Relaxed structures: P63mc BeO(11-20) on P41212 TeO2(101)

2 cells of BeO(11-20) on 1 of TeO2(101), with [1-100] along [010]; the film is strained by +2.8% and +2.5% in the plane and −0.9% along its normal. The learned potential PET-MAD placed the film on the substrate, for up to three pairs of terminations. DFT then relaxed up to 6 Å on each side of the interface, with the rest of the substrate held and the rest of the film rigid, and the same atoms of each slab alone.

The interface (48 Be, 88 O and 20 Te atoms), relaxed in r2SCAN+rVV10:
156
Lattice="4.7759 0 0 0 8.9761 0 0 0 50.4" pbc="T T F"
O 3.868 0.232 7.579
Te 4.733 7.467 7.681
O 0.721 5.413 7.822
O 4.028 2.971 8.08
Te 2.676 1.696 8.41
O 3.372 6.709 8.759
O 1.035 8.15 9.168
Te 0.17 4.393 9.304
O 1.564 3.124 9.56
O 3.112 1.051 10.147
Te 2.272 7.318 10.442
O 1.621 5.573 10.451
Te 4.685 1.395 11.591
O 4.13 3.183 11.803
O 0.658 7.744 11.752
O 3.628 5.796 12.31
Te 2.497 4.29 12.612
O 3.543 0.507 12.815
O 1.155 1.86 13.235
Te 0.109 7.053 13.438
O 1.233 5.567 13.726
O 1.731 8.14 14.249
O 3.044 3.693 14.314
Te 2.279 0.957 14.449
Te 4.667 3.952 15.645
O 0.656 1.215 15.78
O 4.119 5.744 15.846
O 3.62 8.317 16.369
Te 2.497 6.831 16.656
O 3.543 3.049 16.859
O 1.155 4.401 17.279
Te 0.109 0.618 17.482
O 1.233 8.109 17.769
O 1.731 1.705 18.293
O 3.044 6.234 18.358
Te 2.279 3.498 18.493
Te 4.667 6.493 19.689
O 0.656 3.756 19.824
O 4.119 8.285 19.889
O 3.62 1.882 20.413
Te 2.497 0.396 20.7
O 3.543 5.59 20.903
O 1.155 6.942 21.323
Te 0.116 3.157 21.535
O 1.212 1.641 21.823
O 1.787 4.181 22.281
O 3.122 8.792 22.392
Te 2.242 5.99 22.536
Te 0.007 0.082 23.651
O 0.503 6.068 23.786
O 4.183 1.758 24.115
O 3.72 7.963 24.825
O 3.018 4.814 24.879
Te 2.132 2.99 25.108
O 1.405 0.505 25.406
Te 4.609 5.711 25.509
O 0.56 3.945 25.682
Te 2.815 8.838 26.504
O 2.63 2.574 26.818
O 2.252 7.083 26.759
Be 1.762 2.257 28.222
Be 1.68 6.612 28.23
O 1.74 0.508 28.258
O 1.702 5.037 28.318
O 0.199 7.299 28.322
O 0.294 2.781 28.351
Be 0.385 4.292 28.532
Be 0.348 8.788 28.545
Be 4.194 2.223 29.538
Be 2.588 4.451 29.521
Be 4.148 6.678 29.538
O 4.161 0.508 29.573
O 2.621 2.747 29.553
O 4.15 4.995 29.563
O 2.585 7.25 29.562
Be 2.611 8.9 29.618
O 1.772 0.502 30.905
Be 1.791 2.217 30.892
O 0.208 2.753 30.936
Be 0.192 4.442 30.943
O 1.771 4.99 30.923
Be 1.776 6.675 30.9
O 0.194 7.239 30.925
Be 0.194 8.915 30.959
O 4.155 0.505 32.247
Be 4.17 2.205 32.242
O 2.591 2.747 32.241
Be 2.574 4.44 32.239
O 4.154 4.997 32.249
Be 4.165 6.684 32.243
O 2.585 7.24 32.242
Be 2.576 8.924 32.25
O 1.77 0.506 33.575
Be 1.781 2.197 33.575
O 0.196 2.75 33.575
Be 0.189 4.441 33.575
O 1.77 4.994 33.575
Be 1.781 6.685 33.575
O 0.196 7.238 33.575
Be 0.189 8.929 33.575
O 4.157 0.506 34.908
Be 4.169 2.197 34.908
O 2.584 2.75 34.908
Be 2.577 4.441 34.908
O 4.157 4.994 34.908
Be 4.169 6.685 34.908
O 2.584 7.238 34.908
Be 2.577 8.929 34.908
O 1.77 0.506 36.24
Be 1.781 2.197 36.241
O 0.196 2.75 36.24
Be 0.189 4.441 36.241
O 1.77 4.994 36.24
Be 1.781 6.685 36.241
O 0.196 7.238 36.24
Be 0.189 8.929 36.241
O 4.157 0.506 37.573
Be 4.169 2.197 37.573
O 2.584 2.75 37.573
Be 2.577 4.441 37.573
O 4.157 4.994 37.573
Be 4.169 6.685 37.573
O 2.584 7.238 37.573
Be 2.577 8.929 37.573
O 1.77 0.506 38.906
Be 1.781 2.197 38.906
O 0.196 2.75 38.906
Be 0.189 4.441 38.906
O 1.77 4.994 38.906
Be 1.781 6.685 38.906
O 0.196 7.238 38.906
Be 0.189 8.929 38.906
O 4.16 0.503 40.227
Be 4.164 2.192 40.212
O 2.583 2.749 40.227
Be 2.579 4.437 40.212
O 4.16 4.991 40.227
Be 4.164 6.68 40.212
O 2.583 7.237 40.227
Be 2.579 8.925 40.212
O 1.766 0.507 41.59
Be 1.764 2.2 41.615
O 0.2 2.751 41.59
Be 0.202 4.445 41.616
O 1.766 4.995 41.59
Be 1.764 6.688 41.615
O 0.2 7.239 41.59
Be 0.202 8.933 41.616
Be 3.983 2.077 42.662
Be 2.759 4.321 42.661
Be 3.983 6.565 42.662
Be 2.759 8.809 42.661
O 4.107 0.56 42.835
O 2.634 2.803 42.833
O 4.107 5.048 42.835
O 2.634 7.291 42.833

The strained slab of P63mc BeO(11-20) alone (48 Be and 48 O atoms), relaxed in r2SCAN+rVV10:
96
Lattice="4.7759 0 0 0 8.9761 0 0 0 28" pbc="T T F"
O 1.725 0.557 6.736
O 0.255 2.801 6.736
O 1.725 5.045 6.736
O 0.255 7.289 6.736
Be 1.602 2.074 6.904
Be 0.377 4.318 6.903
Be 1.602 6.562 6.903
Be 0.377 8.806 6.903
Be 4.159 2.201 7.947
Be 2.597 4.445 7.947
Be 4.159 6.689 7.947
Be 2.597 8.933 7.947
O 4.161 0.505 7.978
O 2.594 2.749 7.978
O 4.161 4.994 7.978
O 2.594 7.237 7.978
O 1.778 0.503 9.345
O 0.202 2.747 9.345
O 1.778 4.991 9.345
O 0.202 7.235 9.345
Be 1.784 2.194 9.356
Be 0.195 4.438 9.356
Be 1.784 6.682 9.356
Be 0.195 8.926 9.356
O 4.161 0.505 10.668
Be 4.174 2.196 10.664
O 2.594 2.749 10.668
Be 2.582 4.44 10.664
O 4.161 4.994 10.668
Be 4.174 6.684 10.664
O 2.594 7.237 10.668
Be 2.582 8.928 10.664
O 1.776 0.504 11.997
Be 1.787 2.194 11.998
O 0.202 2.748 11.997
Be 0.195 4.438 11.998
O 1.776 4.992 11.997
Be 1.787 6.682 11.998
O 0.202 7.236 11.997
Be 0.195 8.926 11.998
O 4.163 0.504 13.33
Be 4.175 2.194 13.33
O 2.59 2.748 13.33
Be 2.583 4.438 13.33
O 4.163 4.992 13.33
Be 4.175 6.682 13.33
O 2.59 7.236 13.33
Be 2.583 8.926 13.33
O 1.776 0.504 14.663
Be 1.787 2.194 14.663
O 0.202 2.748 14.663
Be 0.195 4.438 14.663
O 1.776 4.992 14.663
Be 1.787 6.682 14.663
O 0.202 7.236 14.663
Be 0.195 8.926 14.663
O 4.163 0.504 15.995
Be 4.175 2.194 15.996
O 2.59 2.748 15.995
Be 2.583 4.438 15.996
O 4.163 4.992 15.995
Be 4.175 6.682 15.996
O 2.59 7.236 15.995
Be 2.583 8.926 15.996
O 1.776 0.504 17.328
Be 1.787 2.194 17.328
O 0.202 2.748 17.328
Be 0.195 4.438 17.328
O 1.776 4.992 17.328
Be 1.787 6.682 17.328
O 0.202 7.236 17.328
Be 0.195 8.926 17.328
O 4.167 0.501 18.649
Be 4.17 2.189 18.634
O 2.589 2.746 18.649
Be 2.585 4.434 18.634
O 4.167 4.989 18.649
Be 4.17 6.678 18.634
O 2.589 7.234 18.649
Be 2.585 8.922 18.634
O 1.772 0.504 20.012
Be 1.77 2.197 20.038
O 0.206 2.749 20.012
Be 0.208 4.442 20.039
O 1.772 4.992 20.012
Be 1.77 6.685 20.038
O 0.206 7.237 20.012
Be 0.208 8.93 20.039
Be 3.99 2.075 21.084
Be 2.765 4.318 21.083
Be 3.99 6.563 21.084
Be 2.765 8.806 21.083
O 4.113 0.557 21.258
O 2.64 2.8 21.255
O 4.113 5.045 21.258
O 2.64 7.289 21.255
